Relaxed point defects in HoNdTeSiO4 (Pbcm)

Each is one defect in a periodic cell, named by the atoms that it adds and removes. Nearby atoms may have rearranged, and its site needn't be the most stable one. Unless it was free, the lattice is the bulk crystal's, which may come from another functional.

Te in place of one Nd atom (Ho8Nd7O32Si8Te9, charge +1), loosely relaxed in r2SCAN:
64
Lattice="6.3526 -7.0754 0 -6.3526 -7.0754 0 0 0 -10.8131" pbc="T T T"
Si -0.692 -1.751 -10.795
O -1.593 -10.181 -10.405
O 1.658 -6.55 -10.332
O -4.595 -6.464 -10.35
Te -2.579 -5.615 -10.158
O -1.641 -2.935 -10.239
O -0.28 -12.304 -9.492
O 0.302 -8.729 -9.511
O -0.328 -5.208 -9.502
O 0.343 -1.539 -9.523
Te -2.672 -7.71 -8.268
Ho -0.685 -10.396 -8.152
Te 2.645 -11.167 -8.147
Te 3.785 -7.515 -8.085
Ho -5.74 -6.851 -8.063
Ho 0.76 -6.854 -8.108
Te 2.586 -3.896 -8.111
Ho -0.651 -3.241 -8.115
O 0.299 -8.703 -6.751
O -0.276 -12.201 -6.731
O -0.307 -5.163 -6.741
O 0.291 -1.617 -6.693
O -1.689 -10.04 -5.898
O -4.675 -6.522 -5.865
O 1.667 -6.512 -5.877
O -1.701 -2.975 -5.875
Si 0.723 -12.35 -5.423
Si -0.71 -8.823 -5.441
Si 0.691 -5.29 -5.429
Nd 3.887 -5.247 -5.386
Si -0.722 -1.765 -5.398
Nd -3.917 -8.787 -5.253
Nd 2.474 -8.727 -5.251
Nd -2.46 -5.237 -5.288
O 1.701 -11.096 -5.074
O -1.696 -7.583 -5.055
O 4.714 -7.569 -4.962
O 1.645 -4.055 -4.972
O -0.268 -12.483 -4.119
O 0.266 -8.974 -4.122
O -0.3 -5.465 -4.121
O 0.263 -1.945 -4.091
Ho 0.7 -10.867 -2.68
Te -2.533 -10.219 -2.726
Ho 5.656 -7.352 -2.711
Ho -0.743 -7.335 -2.655
Te -3.833 -6.633 -2.68
Te 2.559 -6.627 -2.72
Ho 0.649 -3.863 -2.688
Te -2.549 -3.099 -2.708
O -0.23 -5.552 -1.366
O -0.294 -12.588 -1.306
O 0.323 -8.971 -1.347
O 0.282 -1.937 -1.303
O -1.678 -7.729 -0.482
O 4.686 -7.611 -0.46
O 1.516 -11.045 -0.428
O 1.632 -4.103 -0.438
Nd -3.879 -8.902 -0.135
Si 0.692 -12.353 -0.014
Si -0.663 -8.918 -0.029
Nd 2.517 -8.894 -0.019
Si 0.664 -5.355 -0.028
Nd 3.862 -5.35 -0.01

Te in place of one Nd atom (Ho8Nd7O32Si8Te9, charge +3), loosely relaxed in r2SCAN:
64
Lattice="6.3526 -7.0754 0 -6.3526 -7.0754 0 0 0 -10.8131" pbc="T T T"
Nd 3.873 -5.407 -10.757
Nd -3.888 -9.004 -10.737
Nd 2.478 -8.911 -10.718
O -1.619 -10.152 -10.391
O -4.573 -6.482 -10.442
O 1.676 -6.568 -10.341
O -1.626 -2.958 -10.294
Te -2.577 -5.641 -10.25
O -0.285 -12.344 -9.498
O 0.264 -8.692 -9.497
O -0.307 -5.21 -9.527
O 0.336 -1.543 -9.529
Te 2.602 -11.14 -8.216
Ho -0.676 -10.4 -8.15
Te -2.572 -7.514 -8.191
Ho -0.659 -3.252 -8.158
Te 3.813 -7.514 -8.084
Ho 0.751 -6.826 -8.116
Te 2.559 -3.913 -8.114
Ho -5.752 -6.856 -8.05
O 0.284 -8.714 -6.751
O -0.264 -5.145 -6.76
O -0.26 -12.253 -6.714
O 0.289 -1.648 -6.708
O -1.686 -10.084 -5.912
O 1.673 -6.542 -5.884
O -1.7 -3.009 -5.851
O -4.664 -6.583 -5.764
Nd -3.918 -8.921 -5.453
Nd -2.427 -5.34 -5.547
Nd 3.911 -5.343 -5.459
Si 0.751 -12.368 -5.405
Si -0.73 -8.847 -5.447
Nd 2.442 -8.818 -5.399
Si 0.716 -5.303 -5.436
Si -0.715 -1.795 -5.402
O 1.744 -11.114 -5.16
O -1.742 -7.624 -5.062
O 4.72 -7.61 -4.951
O 1.703 -4.102 -4.956
O -0.24 -12.475 -4.089
O 0.245 -8.982 -4.128
O -0.289 -5.446 -4.141
O 0.285 -1.943 -4.087
Te 3.538 -10.119 -2.668
Te -2.696 -9.994 -2.718
Ho -0.67 -7.274 -2.708
Ho 5.697 -7.295 -2.723
Te 2.7 -6.75 -2.725
Ho 0.698 -3.808 -2.696
Ho 0.508 -10.765 -2.629
Te -3.416 -5.916 -2.571
O -0.171 -5.53 -1.403
O -0.294 -12.589 -1.325
O 0.254 -8.888 -1.33
O 0.31 -1.907 -1.326
O 4.689 -7.621 -0.475
O 1.435 -11.003 -0.408
O -1.769 -7.676 -0.435
O 1.681 -4.128 -0.446
Si 0.684 -12.36 -0.018
Si -0.716 -8.856 -0.002
Si 0.692 -5.363 -0.035
Si -0.687 -1.751 -0.007

Te in place of one Nd atom (Ho8Nd7O32Si8Te9, charge -1), loosely relaxed in r2SCAN:
64
Lattice="6.3526 -7.0754 0 -6.3526 -7.0754 0 0 0 -10.8131" pbc="T T T"
Si 0.704 -5.321 -10.801
Si -0.638 -1.763 -10.799
Te -2.788 -5.088 -10.631
O -1.623 -10.145 -10.386
O 1.683 -6.581 -10.403
O -4.636 -6.338 -10.401
O -1.488 -3.027 -10.245
O -0.411 -12.363 -9.489
O 0.3 -8.716 -9.519
O 0.392 -1.495 -9.537
O -0.1 -5.135 -9.397
Te 2.591 -11.172 -8.217
Ho -0.754 -10.329 -8.143
Te -2.567 -7.625 -8.061
Te 3.793 -7.609 -8.09
Ho -5.659 -6.821 -8.088
Ho 0.731 -6.822 -8.142
Te 2.595 -4.021 -8.09
Ho -0.588 -3.308 -8.132
O -0.264 -12.214 -6.747
O 0.31 -8.715 -6.721
O -0.285 -5.155 -6.696
O 0.328 -1.637 -6.714
O 1.669 -6.542 -5.852
O -1.673 -3 -5.875
O -1.644 -10.088 -5.836
O -4.68 -6.541 -5.838
Si 0.732 -12.348 -5.438
Nd -3.86 -8.856 -5.395
Si -0.685 -8.842 -5.409
Nd -2.441 -5.306 -5.39
Si 0.715 -5.306 -5.4
Nd 3.91 -5.288 -5.411
Si -0.685 -1.789 -5.42
Nd 2.484 -8.764 -5.305
O 1.736 -11.108 -5.138
O -1.658 -7.612 -4.957
O 4.752 -7.59 -4.982
O 1.684 -4.076 -4.966
O -0.259 -12.469 -4.133
O 0.303 -9 -4.104
O -0.285 -5.446 -4.098
O 0.296 -1.96 -4.107
Te 2.585 -6.601 -2.751
Ho 0.598 -10.822 -2.677
Te -2.545 -10.168 -2.724
Ho 5.637 -7.39 -2.724
Ho 0.718 -3.838 -2.665
Te -2.572 -3.064 -2.737
Ho -0.747 -7.288 -2.612
Te -3.815 -6.516 -2.65
O 0.354 -8.845 -1.372
O -0.404 -12.703 -1.336
O -0.219 -5.474 -1.327
O 0.328 -1.915 -1.311
O 1.048 -10.918 -0.465
O -1.68 -7.758 -0.52
O 4.65 -7.7 -0.439
O 1.694 -4.081 -0.431
Si 0.523 -12.364 -0.028
Nd 2.497 -8.998 -0.002
Si -0.65 -8.907 -0.047
Nd -3.78 -8.777 -0.045
Nd 3.805 -5.393 0

Te in place of one Nd atom (Ho8Nd7O32Si8Te9, charge -3), relaxed in r2SCAN:
64
Lattice="6.3526 -7.0754 0 -6.3526 -7.0754 0 0 0 -10.8131" pbc="T T T"
Nd 2.692 -8.977 -10.783
Si -0.424 -1.459 -10.691
O -5.674 -7.026 -10.501
O 1.703 -6.539 -10.381
O -1.669 -10.135 -10.323
O -1.48 -2.687 -10.244
O 0.355 -8.715 -9.513
O -0.175 -5.142 -9.452
O -0.355 -12.241 -9.409
O 0.558 -1.857 -9.324
Te 2.573 -11.129 -8.197
Ho -0.707 -10.343 -8.161
Ho 0.707 -6.832 -8.2
Ho -0.664 -3.319 -8.234
Te -2.573 -7.582 -8.071
Te 3.833 -7.532 -8.065
Ho -5.724 -6.915 -8.144
Te 2.622 -4.062 -8.039
O -0.243 -12.272 -6.707
O 0.31 -8.671 -6.734
O -0.287 -5.182 -6.705
O 0.32 -1.629 -6.675
O -1.612 -10.093 -5.853
O 1.679 -6.549 -5.843
O -1.677 -3.001 -5.84
O -4.622 -6.565 -5.747
Nd -3.858 -8.913 -5.479
Si 0.752 -12.385 -5.408
Si -0.687 -8.822 -5.431
Nd -2.424 -5.307 -5.409
Si 0.722 -5.308 -5.41
Nd 3.931 -5.306 -5.413
Si -0.685 -1.793 -5.39
Nd 2.493 -8.784 -5.332
O 1.73 -11.13 -5.066
O -1.679 -7.612 -4.978
O 4.743 -7.597 -4.966
O 1.68 -4.067 -4.982
O -0.244 -12.496 -4.109
O 0.317 -8.988 -4.146
O -0.287 -5.432 -4.115
O 0.31 -1.943 -4.085
Te -2.522 -10.155 -2.753
Te 2.615 -6.548 -2.78
Te -2.577 -3.027 -2.752
Ho 0.63 -10.774 -2.676
Ho 5.639 -7.349 -2.66
Ho -0.661 -7.294 -2.583
Te -3.764 -6.546 -2.614
Ho 0.704 -3.78 -2.618
O 0.56 -8.758 -1.492
O -0.352 -12.525 -1.411
O -0.176 -5.472 -1.364
O 0.354 -1.897 -1.305
O -1.479 -7.928 -0.574
O 4.681 -7.555 -0.496
O 1.702 -4.073 -0.434
O 0.681 -10.665 -0.318
Si -0.423 -9.154 -0.127
Si 0.558 -12.383 -0.002
Nd -3.661 -8.711 -0.028
Te -3.258 -5.303 -0.001
Si 0.699 -5.307 -0.001
Nd 3.831 -5.308 -0.007

Te in place of one Nd atom (Ho8Nd7O32Si8Te9, charge -5), loosely relaxed in r2SCAN:
64
Lattice="6.3526 -7.0754 0 -6.3526 -7.0754 0 0 0 -10.8131" pbc="T T T"
Te -3.269 -5.308 -10.805
Nd 2.733 -9.125 -10.71
Si -0.4 -1.451 -10.687
O -5.668 -7.047 -10.535
O 1.711 -6.538 -10.374
O -1.661 -10.115 -10.325
O -1.436 -2.7 -10.233
O 0.362 -8.696 -9.518
O -0.163 -5.136 -9.456
O -0.317 -12.244 -9.412
O 0.561 -1.823 -9.3
Ho -0.691 -10.335 -8.165
Ho 0.72 -6.819 -8.214
Ho -0.67 -3.314 -8.23
Te -2.575 -7.545 -8.057
Te 3.879 -7.472 -8.084
Ho -5.674 -6.868 -8.145
Te 2.635 -4.069 -8.058
Te 2.488 -10.843 -7.902
O -0.311 -12.21 -6.695
O 0.264 -8.614 -6.749
O -0.28 -5.186 -6.712
O 0.32 -1.632 -6.662
O -4.699 -6.515 -5.92
O -1.634 -10.058 -5.841
O 1.684 -6.546 -5.84
O -1.644 -3.039 -5.835
Si 0.691 -12.384 -5.408
Nd -3.871 -8.846 -5.4
Si -0.691 -8.799 -5.433
Nd 2.483 -8.843 -5.399
Nd -2.464 -5.303 -5.405
Si 0.718 -5.307 -5.411
Nd 3.897 -5.306 -5.412
Si -0.692 -1.811 -5.386
O -1.644 -7.572 -4.982
O 4.715 -7.631 -4.976
O 1.683 -4.067 -4.986
O 1.649 -11.173 -4.898
O 0.319 -8.98 -4.156
O -0.312 -12.561 -4.122
O -0.278 -5.426 -4.109
O 0.262 -1.997 -4.069
Te -3.873 -6.847 -2.918
Te 2.637 -6.536 -2.761
Ho 0.674 -10.819 -2.672
Te -2.48 -10.221 -2.739
Te -2.584 -3.083 -2.75
Ho 5.661 -7.351 -2.65
Ho -0.677 -7.296 -2.588
Ho 0.72 -3.795 -2.606
O 0.557 -8.786 -1.524
O -0.324 -12.514 -1.403
O -0.165 -5.476 -1.363
O 0.36 -1.926 -1.302
O -1.439 -7.915 -0.585
O 4.684 -7.58 -0.501
O 1.714 -4.079 -0.446
O 0.694 -10.643 -0.285
Si -0.399 -9.161 -0.136
Nd -3.623 -8.566 -0.104
Si 0.628 -12.382 -0.002
Si 0.716 -5.307 -0.003
Nd 3.851 -5.313 -0.009

Te in place of one Nd atom (Ho8Nd7O32Si8Te9, charge -2, atomic moments summing to 0.6 μB), loosely relaxed in r2SCAN:
64
Lattice="6.3526 -7.0754 0 -6.3526 -7.0754 0 0 0 -10.8131" pbc="T T T"
Nd 2.538 -9.117 -10.762
Nd 3.819 -5.41 -10.8
Si 0.734 -5.316 -10.805
Si -0.613 -1.755 -10.806
Te -2.74 -5.063 -10.725
O -1.609 -10.148 -10.382
O 1.703 -6.575 -10.392
O -4.625 -6.344 -10.405
O -1.454 -3.031 -10.264
O -0.394 -12.364 -9.483
O 0.313 -8.717 -9.528
O 0.403 -1.484 -9.538
O -0.079 -5.124 -9.406
Ho 0.743 -6.812 -8.163
Ho -0.719 -10.33 -8.127
Te -2.574 -7.576 -8.077
Te 3.822 -7.568 -8.111
Ho -5.623 -6.785 -8.093
Te 2.599 -3.992 -8.093
Ho -0.628 -3.317 -8.137
Te 2.479 -10.997 -8.028
O -0.299 -12.222 -6.704
O 0.263 -8.654 -6.723
O -0.29 -5.166 -6.709
O 0.324 -1.632 -6.724
O 1.674 -6.54 -5.862
O -1.647 -3.024 -5.876
O -1.649 -10.073 -5.829
O -4.7 -6.53 -5.842
Si 0.686 -12.376 -5.391
Nd -3.868 -8.839 -5.398
Si -0.711 -8.81 -5.407
Nd 2.466 -8.832 -5.407
Nd -2.471 -5.297 -5.376
Si 0.708 -5.311 -5.411
Nd 3.883 -5.305 -5.408
Si -0.687 -1.792 -5.431
O -1.69 -7.59 -4.957
O 4.72 -7.616 -5.005
O 1.672 -4.073 -4.978
O 1.642 -11.143 -4.938
O -0.323 -12.535 -4.104
O 0.292 -8.961 -4.116
O -0.285 -5.449 -4.106
O 0.291 -1.959 -4.118
Te 2.597 -6.594 -2.759
Te -2.574 -3.064 -2.754
Ho 0.604 -10.824 -2.703
Te -2.532 -10.176 -2.729
Ho 5.616 -7.397 -2.729
Te -3.845 -6.598 -2.688
Ho 0.748 -3.844 -2.676
Ho -0.736 -7.287 -2.61
O 0.379 -8.846 -1.393
O -0.147 -5.481 -1.354
O -0.396 -12.722 -1.324
O 0.345 -1.922 -1.319
O 1.018 -10.911 -0.464
O -1.652 -7.779 -0.535
O 4.655 -7.715 -0.446
O 1.72 -4.071 -0.428
Si -0.619 -8.93 -0.065
Si 0.542 -12.373 -0.024
Nd -3.758 -8.763 -0.049

Te in place of one Nd atom (Ho8Nd7O32Si8Te9, charge -4, atomic moments summing to 0.6 μB), loosely relaxed in r2SCAN:
64
Lattice="6.3526 -7.0754 0 -6.3526 -7.0754 0 0 0 -10.8131" pbc="T T T"
Nd 2.717 -9.047 -10.762
Si -0.406 -1.448 -10.689
O -5.658 -7.035 -10.516
O 1.711 -6.541 -10.378
O -1.661 -10.131 -10.32
O -1.457 -2.684 -10.239
O 0.364 -8.708 -9.516
O -0.168 -5.138 -9.456
O -0.327 -12.246 -9.409
O 0.562 -1.835 -9.31
Ho -0.699 -10.34 -8.161
Ho 0.711 -6.825 -8.21
Ho -0.666 -3.314 -8.236
Te -2.581 -7.563 -8.057
Te 3.866 -7.488 -8.076
Ho -5.695 -6.894 -8.13
Te 2.628 -4.058 -8.056
Te 2.516 -10.967 -8.032
O -0.288 -12.229 -6.699
O 0.279 -8.642 -6.742
O -0.285 -5.183 -6.711
O 0.321 -1.635 -6.666
O -4.675 -6.533 -5.862
O -1.635 -10.069 -5.84
O 1.679 -6.547 -5.844
O -1.66 -3.025 -5.839
Si 0.711 -12.383 -5.407
Nd -3.869 -8.858 -5.402
Si -0.694 -8.809 -5.43
Nd 2.483 -8.832 -5.398
Nd -2.446 -5.304 -5.407
Si 0.717 -5.306 -5.411
Nd 3.905 -5.307 -5.403
Si -0.692 -1.805 -5.389
O 1.675 -11.155 -4.954
O -1.661 -7.587 -4.978
O 4.72 -7.621 -4.975
O 1.679 -4.065 -4.983
O 0.317 -8.979 -4.152
O -0.287 -12.54 -4.115
O -0.284 -5.429 -4.11
O 0.28 -1.97 -4.076
Te -3.831 -6.726 -2.782
Te 2.626 -6.546 -2.771
Te -2.579 -3.056 -2.753
Ho 0.655 -10.795 -2.688
Te -2.498 -10.193 -2.742
Ho 5.649 -7.349 -2.658
Ho -0.667 -7.298 -2.581
Ho 0.709 -3.789 -2.609
O 0.56 -8.779 -1.509
O -0.327 -12.517 -1.41
O -0.169 -5.475 -1.361
O 0.363 -1.908 -1.303
O -1.458 -7.931 -0.578
O 4.689 -7.561 -0.501
O 1.71 -4.074 -0.44
O 0.701 -10.656 -0.305
Si -0.406 -9.165 -0.131
Nd -3.637 -8.647 -0.06
Si 0.599 -12.382 -0.003
Te -3.235 -5.314 -0.003
Si 0.713 -5.307 -0.003
Nd 3.844 -5.309 -0.014

Te in place of one Ho atom (Ho7Nd8O32Si8Te9, charge +1), loosely relaxed in r2SCAN:
64
Lattice="6.3526 -7.0754 0 -6.3526 -7.0754 0 0 0 -10.8131" pbc="T T T"
O -1.762 -10.01 -10.374
O -4.69 -6.477 -10.352
O 1.707 -6.543 -10.382
O -1.735 -3.04 -10.448
O -0.325 -12.068 -9.576
O 0.355 -1.852 -9.607
O 0.205 -8.636 -9.493
O -0.264 -5.169 -9.518
Te 2.539 -10.884 -8.11
Ho -0.737 -10.348 -8.109
Te 3.659 -7.963 -8.111
Te -2.535 -7.488 -8.117
Ho 0.784 -6.805 -8.112
Te -5.088 -6.467 -8.111
Te 2.65 -4.17 -8.11
Ho -0.517 -3.289 -8.106
O 0.206 -8.634 -6.726
O -0.262 -5.173 -6.705
O -0.322 -12.07 -6.644
O 0.361 -1.85 -6.61
O -1.761 -10.008 -5.85
O -4.687 -6.479 -5.869
O 1.709 -6.546 -5.84
O -1.732 -3.039 -5.777
Si 0.674 -12.328 -5.381
Si -0.757 -8.806 -5.407
Si 0.726 -5.325 -5.399
Si -0.71 -1.835 -5.381
Nd -3.933 -8.855 -5.343
Nd 2.452 -8.797 -5.269
Nd 3.898 -5.265 -5.33
Nd -2.443 -5.239 -5.306
O 4.718 -7.619 -4.989
O 1.665 -11.129 -4.913
O -1.703 -7.568 -4.94
O 1.684 -4.094 -4.935
O -0.297 -12.539 -4.076
O 0.244 -8.992 -4.107
O -0.276 -5.478 -4.095
O 0.266 -1.955 -4.047
Ho 0.674 -10.88 -2.704
Te -2.544 -10.195 -2.708
Ho -0.727 -7.355 -2.703
Ho 5.654 -7.381 -2.702
Te -3.847 -6.661 -2.699
Te 2.546 -6.676 -2.701
Ho 0.706 -3.826 -2.705
Te -2.55 -3.133 -2.706
O 0.265 -1.958 -1.359
O -0.298 -12.537 -1.331
O 0.245 -8.993 -1.3
O -0.275 -5.474 -1.314
O 1.665 -11.128 -0.494
O -1.701 -7.569 -0.467
O 1.684 -4.091 -0.474
O 4.718 -7.619 -0.42
Nd -3.936 -8.849 -0.052
Nd 2.448 -8.792 -0.133
Nd 3.896 -5.268 -0.088
Nd -2.445 -5.245 -0.113
Si 0.673 -12.326 -0.026
Si -0.758 -8.808 -0.001
Si 0.725 -5.322 -0.009
Si -0.712 -1.837 -0.026

Te in place of one Ho atom (Ho7Nd8O32Si8Te9, charge -1), loosely relaxed in r2SCAN:
64
Lattice="6.3526 -7.0754 0 -6.3526 -7.0754 0 0 0 -10.8131" pbc="T T T"
Nd -3.929 -8.831 -10.688
O -1.799 -9.951 -10.406
O -4.808 -6.545 -10.368
O 1.68 -6.521 -10.379
O -1.796 -3.043 -10.441
O -0.416 -11.938 -9.678
O 0.357 -8.767 -9.587
O 0.263 -1.867 -9.584
O -0.262 -5.092 -9.526
Te 2.447 -11.281 -8.11
Ho -0.711 -10.314 -8.11
Te 3.66 -7.873 -8.114
Te -2.141 -7.431 -8.11
Te -5.291 -6.835 -8.119
Ho 0.769 -6.831 -8.108
Te 2.624 -4.042 -8.11
Ho -0.681 -3.305 -8.108
O -0.26 -5.096 -6.693
O 0.36 -8.759 -6.637
O 0.274 -1.868 -6.635
O -0.413 -11.947 -6.547
O -4.799 -6.549 -5.855
O -1.793 -9.953 -5.82
O 1.682 -6.521 -5.838
O -1.788 -3.043 -5.784
Nd -3.925 -8.833 -5.516
Si 0.643 -12.338 -5.393
Si -0.713 -8.826 -5.387
Nd -2.463 -5.311 -5.372
Si 0.723 -5.281 -5.4
Si -0.755 -1.847 -5.371
Nd 2.446 -8.823 -5.301
Nd 3.893 -5.242 -5.346
O 4.699 -7.62 -4.973
O 1.703 -4.061 -4.951
O 1.687 -11.184 -4.912
O -1.6 -7.547 -4.905
O -0.301 -12.558 -4.056
O 0.263 -9.039 -4.07
O -0.269 -5.419 -4.09
O 0.253 -1.965 -4.068
Ho 0.704 -10.915 -2.706
Te -2.568 -10.155 -2.703
Ho 5.655 -7.375 -2.704
Ho -0.693 -7.342 -2.704
Te -3.825 -6.668 -2.704
Te 2.534 -6.665 -2.701
Ho 0.734 -3.787 -2.701
Te -2.559 -3.118 -2.705
O -0.305 -12.555 -1.354
O 0.263 -9.039 -1.342
O -0.267 -5.418 -1.316
O 0.249 -1.964 -1.338
O 1.685 -11.181 -0.502
O -1.596 -7.546 -0.504
O 1.702 -4.06 -0.453
O 4.694 -7.617 -0.433
Nd 2.443 -8.816 -0.096
Nd 3.889 -5.239 -0.067
Si 0.638 -12.331 -0.018
Si -0.714 -8.828 -0.024
Nd -2.462 -5.313 -0.042
Si 0.722 -5.279 -0.004
Si -0.762 -1.847 -0.038

Te in place of one Ho atom (Ho7Nd8O32Si8Te9, charge -3), loosely relaxed in r2SCAN:
64
Lattice="6.3526 -7.0754 0 -6.3526 -7.0754 0 0 0 -10.8131" pbc="T T T"
O -4.609 -6.468 -10.777
O -1.92 -3.049 -10.476
O -1.789 -9.93 -10.376
Nd -3.995 -8.732 -10.426
O 1.687 -6.499 -10.385
O -0.364 -11.968 -9.712
O 0.361 -8.752 -9.581
O 0.168 -2.13 -9.582
O -0.27 -5.105 -9.535
Te 2.374 -11.475 -8.113
Ho -0.647 -10.366 -8.11
Te 3.638 -7.886 -8.099
Te -2.145 -7.418 -8.111
Te -5.343 -7.115 -8.122
Ho 0.761 -6.834 -8.106
Te 2.691 -4.122 -8.113
Ho -0.882 -3.412 -8.108
O -0.27 -5.111 -6.683
O 0.366 -8.75 -6.644
O 0.173 -2.167 -6.613
O -0.369 -11.984 -6.517
O -1.783 -9.933 -5.851
Nd -4 -8.742 -5.804
O 1.685 -6.502 -5.831
O -1.928 -3.056 -5.733
O -4.617 -6.476 -5.469
Si -0.718 -8.802 -5.396
Si 0.734 -5.253 -5.399
Si 0.69 -12.337 -5.344
Nd 2.426 -8.786 -5.274
Nd -2.505 -5.316 -5.285
Nd 3.926 -5.192 -5.305
Si -0.807 -1.927 -5.344
O 4.72 -7.635 -4.998
O 1.73 -4.04 -4.971
O 1.629 -11.078 -4.88
O -1.559 -7.503 -4.937
O 0.254 -8.981 -4.067
O -0.229 -5.377 -4.068
O 0.232 -1.98 -4.059
O -0.303 -12.542 -4.028
Ho 0.676 -10.866 -2.706
Te -2.512 -10.156 -2.707
Ho 5.699 -7.368 -2.704
Ho -0.704 -7.301 -2.706
Te -3.712 -6.617 -2.718
Te 2.576 -6.638 -2.703
Ho 0.817 -3.755 -2.701
Te -2.568 -3.055 -2.698
O -0.303 -12.541 -1.384
O 0.253 -8.976 -1.345
O -0.226 -5.381 -1.336
O 0.233 -1.972 -1.33
O 1.63 -11.072 -0.538
O -1.569 -7.503 -0.476
O 4.711 -7.625 -0.399
O 1.727 -4.035 -0.433
Si 0.694 -12.332 -0.07
Nd 2.425 -8.779 -0.123
Nd -2.503 -5.306 -0.136
Nd 3.928 -5.186 -0.11
Si -0.722 -8.8 -0.017
Si 0.735 -5.251 -0.003
Si -0.808 -1.911 -0.049

Te in place of one Ho atom (Ho7Nd8O32Si8Te9, charge -5), loosely relaxed in r2SCAN:
64
Lattice="6.3526 -7.0754 0 -6.3526 -7.0754 0 0 0 -10.8131" pbc="T T T"
Nd 2.416 -8.805 -10.79
O -4.584 -6.454 -10.679
O -1.99 -3.03 -10.548
O -1.782 -9.938 -10.363
Nd -4.018 -8.762 -10.423
O 1.658 -6.509 -10.393
O 0.258 -2.568 -9.957
O -0.342 -11.976 -9.661
O 0.298 -8.705 -9.548
O -0.272 -5.125 -9.529
Te 2.527 -11.027 -8.107
Ho -0.624 -10.371 -8.108
Te -5.632 -7.531 -8.132
Te 3.692 -7.543 -8.095
Te -2.28 -7.324 -8.117
Ho 0.667 -6.798 -8.107
Te 2.666 -4.058 -8.114
Ho -0.736 -3.167 -8.124
O 0.298 -8.707 -6.671
O -0.279 -5.117 -6.695
O -0.347 -11.981 -6.559
O 0.23 -2.544 -6.282
O -1.788 -9.938 -5.862
Nd -4.035 -8.768 -5.821
O 1.643 -6.509 -5.826
O -2.003 -3.046 -5.626
O -4.604 -6.466 -5.549
Si 0.704 -12.339 -5.387
Si -0.745 -8.795 -5.393
Nd 2.408 -8.813 -5.406
Nd -2.519 -5.325 -5.425
Nd 3.934 -5.274 -5.4
Si 0.727 -5.23 -5.407
Si -0.816 -2.015 -5.194
O 4.77 -7.661 -4.976
O 1.621 -11.075 -4.902
O -1.573 -7.489 -4.938
O 1.806 -4.103 -4.922
O -0.287 -12.539 -4.062
O 0.258 -8.964 -4.087
O -0.246 -5.337 -4.078
O 0.249 -1.965 -3.938
Ho 0.687 -10.854 -2.701
Te -2.474 -10.112 -2.704
Te 3.697 -10.019 -2.69
Ho -0.715 -7.266 -2.704
Ho 5.698 -7.337 -2.705
Te 2.586 -6.601 -2.704
Te -3.676 -6.501 -2.702
Ho 0.905 -3.779 -2.705
O 0.257 -1.953 -1.469
O -0.28 -12.54 -1.343
O 0.263 -8.96 -1.322
O -0.238 -5.336 -1.329
O 1.62 -11.067 -0.502
O -1.572 -7.488 -0.472
O 1.821 -4.112 -0.495
O 4.775 -7.656 -0.42
Si -0.803 -2.008 -0.207
Si 0.712 -12.336 -0.018
Si -0.739 -8.793 -0.016
Nd -2.507 -5.313 -0.009
Nd 3.944 -5.277 -0.02
Si 0.738 -5.232 -0.001

Te in place of one Ho atom (Ho7Nd8O32Si8Te9, charge -2, atomic moments summing to 0.7 μB), loosely relaxed in r2SCAN:
64
Lattice="6.3526 -7.0754 0 -6.3526 -7.0754 0 0 0 -10.8131" pbc="T T T"
O -4.671 -6.514 -10.645
Nd -3.95 -8.792 -10.548
O -1.856 -3.047 -10.459
O -1.784 -9.95 -10.393
O 1.682 -6.509 -10.38
O -0.377 -11.965 -9.703
O 0.359 -8.758 -9.583
O 0.215 -1.991 -9.58
O -0.268 -5.098 -9.529
Te 2.392 -11.41 -8.113
Ho -0.669 -10.348 -8.11
Te 3.64 -7.889 -8.1
Te -2.162 -7.436 -8.111
Te -5.41 -6.98 -8.115
Ho 0.748 -6.838 -8.108
Te 2.655 -4.081 -8.112
Ho -0.796 -3.362 -8.109
O -0.268 -5.1 -6.689
O 0.362 -8.753 -6.642
O 0.222 -2.006 -6.633
O -0.379 -11.974 -6.521
O -1.779 -9.951 -5.835
O 1.682 -6.51 -5.838
O -1.855 -3.05 -5.76
Nd -3.947 -8.798 -5.668
O -4.672 -6.517 -5.587
Si 0.679 -12.341 -5.353
Si -0.715 -8.812 -5.393
Si 0.726 -5.267 -5.402
Si -0.78 -1.886 -5.355
Nd 2.437 -8.799 -5.29
Nd -2.495 -5.315 -5.319
Nd 3.915 -5.22 -5.319
O 4.715 -7.623 -4.987
O 1.715 -4.049 -4.965
O 1.656 -11.114 -4.889
O -1.589 -7.53 -4.925
O 0.26 -8.997 -4.068
O -0.247 -5.402 -4.079
O 0.25 -1.971 -4.068
O -0.302 -12.54 -4.032
Ho 0.69 -10.879 -2.704
Te -2.55 -10.136 -2.706
Ho 5.686 -7.366 -2.705
Ho -0.703 -7.319 -2.705
Te -3.772 -6.637 -2.71
Te 2.56 -6.646 -2.704
Ho 0.775 -3.772 -2.702
Te -2.555 -3.08 -2.702
O -0.305 -12.54 -1.376
O 0.258 -8.995 -1.344
O -0.245 -5.403 -1.327
O 0.245 -1.969 -1.335
O 1.655 -11.112 -0.525
O -1.59 -7.528 -0.484
O 4.707 -7.618 -0.417
O 1.713 -4.046 -0.44
Si 0.68 -12.337 -0.058
Nd 2.435 -8.795 -0.115
Nd -2.494 -5.312 -0.09
Nd 3.915 -5.214 -0.092
Si -0.717 -8.812 -0.02
Si 0.726 -5.266 -0.003
Si -0.784 -1.88 -0.048
